Relaxed crystal structures

Mn3Ga2O8 (C2/m), relaxed in r2SCAN+U:
{"group": "C2/m", "cell": {"a": 9.516, "b": 5.592, "c": 5.311, "beta": 92.54}, "sites": [["Mn", "2a", 0, 0, 0], ["Mn", "4h", 0, 0.2524, 0.5], ["Ga", "4i", 0.2942, 0, 0.9292], ["O", "4i", 0.0907, 0, 0.325], ["O", "4i", 0.3928, 0, 0.6389], ["O", "8j", 0.1319, 0.2274, 0.882]]}

Mn3Ga2O8 (C2/m), relaxed in r2SCAN+U:
{"group": "C2/m", "cell": {"a": 10.18, "b": 5.893, "c": 5.926, "beta": 128.95}, "sites": [["Mn", "2b", 0, 0.5, 0], ["Mn", "4e", 0.25, 0.25, 0], ["Ga", "4i", 0.1261, 0, 0.3365], ["O", "4i", 0.2602, 0, 0.7384], ["O", "4i", 0.2518, 0, 0.2086], ["O", "8j", 0.9939, 0.2638, 0.2162]]}

PrMn2O5 (Pbam), relaxed in r2SCAN+U:
{"group": "Pbam", "cell": {"a": 7.588, "b": 8.686, "c": 5.739}, "sites": [["Pr", "4g", 0.1427, 0.3273, 0], ["Mn", "4e", 0, 0, 0.2584], ["Mn", "4h", 0.0889, 0.6489, 0.5], ["O", "4f", 0, 0.5, 0.2796], ["O", "4g", 0.1549, 0.0505, 0], ["O", "4h", 0.1513, 0.0617, 0.5], ["O", "8i", 0.0961, 0.7944, 0.251]]}
